Relaxed crystal structures

Na2LaI5 (C2/m), relaxed in r2SCAN:
{"group": "C2/m", "cell": {"a": 7.995, "b": 23.191, "c": 7.967, "beta": 109.71}, "sites": [["La", "4g", 0, 0.0991, 0], ["Na", "4g", 0, 0.3026, 0], ["Na", "4h", 0, 0.1966, 0.5], ["I", "4i", 0.2375, 0, 0.2387], ["I", "8j", 0.2437, 0.2004, 0.2473], ["I", "8j", 0.2586, 0.3943, 0.2402]]}

TlLaSe4 (P4/nbm), relaxed in r2SCAN:
{"group": "P4/nbm", "origin": 1, "cell": {"a": 6.445, "c": 8.396}, "sites": [["La", "2a", 0, 0, 0], ["Tl", "2b", 0, 0, 0.5], ["Se", "8m", 0.1312, 0.6312, 0.2188]]}

CsLaS6 (P4/nbm), relaxed in r2SCAN:
{"group": "P4/nbm", "origin": 1, "cell": {"a": 7.019, "c": 8.678}, "sites": [["La", "2a", 0, 0, 0], ["Cs", "2b", 0, 0, 0.5], ["S", "8m", 0.1744, 0.6744, 0.1775], ["S", "4h", 0, 0.5, 0.3065]]}

TlLaSe4 (P4/n), relaxed in r2SCAN:
{"group": "P4/n", "origin": 1, "cell": {"a": 6.439, "c": 8.394}, "sites": [["La", "2c", 0, 0.5, 0.0157], ["Tl", "2c", 0, 0.5, 0.5018], ["Se", "8g", 0.144, 0.1177, 0.2183]]}

Ba2LaTe2I3 (Pbam), relaxed in r2SCAN:
{"group": "Pbam", "cell": {"a": 9.544, "b": 14.369, "c": 4.891}, "sites": [["Ba", "4g", 0.0096, 0.32, 0], ["La", "2b", 0, 0, 0.5], ["I", "2d", 0, 0.5, 0.5], ["Te", "4g", 0.1611, 0.0979, 0], ["I", "4h", 0.1908, 0.808, 0.5]]}

CsLaSe6 (P4/nbm), relaxed in r2SCAN:
{"group": "P4/nbm", "origin": 1, "cell": {"a": 7.488, "c": 8.907}, "sites": [["La", "2a", 0, 0, 0], ["Cs", "2b", 0, 0, 0.5], ["Se", "8m", 0.1851, 0.6851, 0.1726], ["Se", "4h", 0, 0.5, 0.3197]]}
